Relaxed surfaces of Na2Zr7N10 (P21/m)

Miller indices refer to the conventional cell with roughly a = 11.3 Å, b = 3.3 Å, c = 13.4 Å, beta = 98.1°. A slab's termination, or an adsorbate's site, needn't be the most stable one. Unless it was free, the lattice is the bulk crystal's, which may come from another functional.

A (001) slab (20 N, 4 Na and 14 Zr atoms), relaxed in r2SCAN:
38
Lattice="3.2665 0 0 0 11.2263 0 0 0 28.6409" pbc="T T F"
Na 0.817 4.093 7.816
Na 0.817 9.59 7.757
N 2.45 10.595 9.104
N 2.45 5.119 9.215
N 0.817 2.397 9.312
N 0.817 7.977 9.408
Zr 0.817 0.465 10.046
Zr 0.817 6.027 10.144
Zr 2.45 8.867 10.325
Zr 2.45 3.142 10.409
N 2.45 1.203 11.381
N 0.817 4.338 11.637
N 0.817 9.917 11.789
N 2.45 7.104 11.856
Zr 2.45 11.033 12.88
Zr 2.45 5.071 12.967
Zr 0.817 7.919 13.191
N 0.817 6.025 14.07
N 0.817 0.607 14.325
N 2.45 9.068 14.316
N 2.45 3.65 14.571
Zr 2.45 1.756 15.45
Zr 0.817 4.604 15.674
Zr 0.817 9.868 15.761
N 0.817 2.571 16.785
N 2.45 10.984 16.852
N 2.45 5.337 17.004
N 0.817 8.472 17.26
Zr 0.817 6.533 18.232
Zr 0.817 0.808 18.316
Zr 2.45 3.648 18.497
Zr 2.45 9.21 18.595
N 2.45 1.698 19.233
N 2.45 7.278 19.329
N 0.817 4.556 19.426
N 0.817 10.306 19.537
Na 2.45 5.582 20.825
Na 2.45 0.085 20.884

A (001) slab (20 N, 4 Na and 14 Zr atoms), relaxed in r2SCAN with the first 14 atoms held:
38
Lattice="3.2665 0 0 0 11.2263 0 0 0 27.0182" pbc="T T F"
Zr 2.45 1.381 11.236
Zr 2.45 6.588 11.3
Zr 0.817 9.475 11.486
N 0.817 7.569 12.381
N 2.45 10.622 12.632
N 0.817 2.155 12.676
N 2.45 5.208 12.927
Zr 2.45 3.303 13.822
Zr 0.817 6.189 14.008
Zr 0.817 0.171 14.072
N 0.817 4.109 15.143
N 2.45 1.29 15.202
N 2.45 6.897 15.356
N 0.817 9.955 15.534
N 2.45 1.08 7.649
N 0.817 4.005 7.668
N 2.45 6.78 7.692
N 0.817 9.606 7.85
Zr 0.817 2.137 8.435
Zr 2.45 4.869 8.542
Zr 0.817 7.653 8.475
Zr 2.45 10.514 8.622
N 2.45 2.835 9.799
N 0.817 5.911 10.012
N 0.817 0.281 10.233
N 2.45 8.694 10.264
Zr 0.817 8.034 16.584
Zr 0.817 2.306 16.674
Zr 2.45 5.165 16.723
Zr 2.45 10.74 16.791
N 2.45 3.228 17.673
N 0.817 6.02 17.736
N 2.45 8.837 17.741
N 0.817 0.54 17.842
Na 0.817 4.174 19.33
Na 2.45 7.003 19.293
Na 2.45 1.437 19.372
Na 0.817 9.781 19.385

A (10-1) slab (40 N, 8 Na and 28 Zr atoms), relaxed in r2SCAN:
76
Lattice="3.2665 0 0 0 16.7591 0 0 0 31.571" pbc="T T F"
N 0.817 10.49 7.397
Na 2.45 12.53 7.449
Zr 2.45 9.296 7.668
N 0.817 7.294 7.819
N 0.817 14.83 7.873
Zr 2.45 16.15 7.912
N 0.817 1.1 8.013
N 0.817 4.161 7.955
Zr 2.45 5.864 8.112
Zr 2.45 2.703 8.232
N 2.45 9.182 9.746
Na 0.817 11.048 9.877
Zr 0.817 14.345 10.023
N 2.45 16.086 9.986
N 2.45 6.249 10.066
Zr 0.817 7.807 10.056
N 2.45 13.037 10.142
N 2.45 2.26 10.23
Zr 0.817 0.825 10.425
Zr 2.45 6.117 12.224
N 0.817 7.454 12.173
Zr 2.45 2.876 12.278
Na 2.45 9.48 12.336
Zr 2.45 12.759 12.254
N 0.817 1.388 12.433
N 0.817 4.355 12.429
N 0.817 14.272 12.354
N 0.817 11.369 12.549
Zr 0.817 14.627 14.387
Zr 0.817 1.057 14.513
N 2.45 5.842 14.486
N 2.45 2.607 14.584
Na 0.817 7.846 14.594
Zr 0.817 11.218 14.608
Zr 0.817 4.575 14.651
N 2.45 13.062 14.655
N 2.45 16.234 14.693
N 2.45 9.921 14.832
N 0.817 4.154 16.739
N 0.817 1.013 16.916
Zr 2.45 9.5 16.92
N 0.817 14.601 16.878
Zr 2.45 2.858 16.963
Na 2.45 6.229 16.977
N 0.817 11.468 16.987
N 0.817 8.233 17.085
Zr 2.45 13.018 17.058
Zr 2.45 16.208 17.185
N 2.45 2.706 19.022
N 2.45 9.72 19.142
N 2.45 12.688 19.138
Na 0.817 4.596 19.235
N 2.45 16.563 19.217
Zr 0.817 1.316 19.317
Zr 0.817 7.959 19.347
Zr 0.817 11.199 19.293
N 2.45 6.621 19.398
Zr 2.45 13.25 21.146
N 0.817 11.815 21.341
N 0.817 1.038 21.429
Zr 2.45 6.269 21.515
N 0.817 7.826 21.505
Zr 2.45 16.489 21.548
N 0.817 14.749 21.585
Na 2.45 3.027 21.694
N 0.817 4.893 21.825
Zr 0.817 11.373 23.339
Zr 0.817 8.212 23.459
N 2.45 9.915 23.616
N 2.45 12.975 23.558
Zr 0.817 14.685 23.659
N 2.45 16.005 23.698
N 2.45 6.782 23.752
Zr 0.817 4.78 23.903
Na 0.817 1.545 24.122
N 2.45 3.586 24.174
